Relaxed surfaces of Lu3O4F (C2/m)

Miller indices refer to the conventional cell with roughly a = 19.6 Å, b = 3.5 Å, c = 17.9 Å, beta = 94.0°. A slab's termination, or an adsorbate's site, needn't be the most stable one. Unless it was free, the lattice is the bulk crystal's, which may come from another functional.

A (001) slab (6 F, 18 Lu and 24 O atoms), relaxed in r2SCAN:
48
Lattice="3.486 0 0 -1.743 9.8016 0 0 0 31.8482" pbc="T T F"
F 0 2.368 7.55
F 0 9.295 7.61
F 1.743 6.314 7.686
Lu 1.743 1.764 8.762
Lu 0 5.212 8.811
Lu 1.743 8.364 8.753
O 1.743 3.973 9.108
O 0 0.524 9.488
O 0 7.361 9.572
O 1.743 1.939 10.929
O 0 5.1 10.911
Lu 1.743 4.001 11.572
Lu 0 0.847 11.673
O 1.743 8.422 11.823
Lu 0 7.111 11.885
O 0 3.049 13.039
O 1.743 5.732 12.961
O 1.743 0.375 13.226
O 0 7.546 14.225
Lu 1.743 8.889 14.318
Lu 1.743 2.161 14.481
Lu 0 5.282 14.455
O 1.743 4.145 15.249
O 0 1.202 15.36
O 1.743 8.6 16.488
O 0 5.657 16.599
Lu 1.743 4.52 17.394
Lu 0 7.641 17.368
Lu 0 0.912 17.53
O 1.743 2.256 17.623
O 0 9.427 18.622
O 1.743 6.752 18.81
O 0 4.069 18.887
O 0 1.38 20.025
Lu 1.743 2.69 19.963
Lu 1.743 8.955 20.175
Lu 0 5.801 20.277
O 1.743 4.702 20.937
O 0 7.863 20.92
O 1.743 2.44 22.276
O 1.743 9.277 22.36
O 0 5.828 22.74
Lu 1.743 4.59 23.037
Lu 0 1.438 23.096
Lu 0 8.038 23.087
F 1.743 0.506 24.238
F 0 3.488 24.162
F 1.743 7.434 24.298
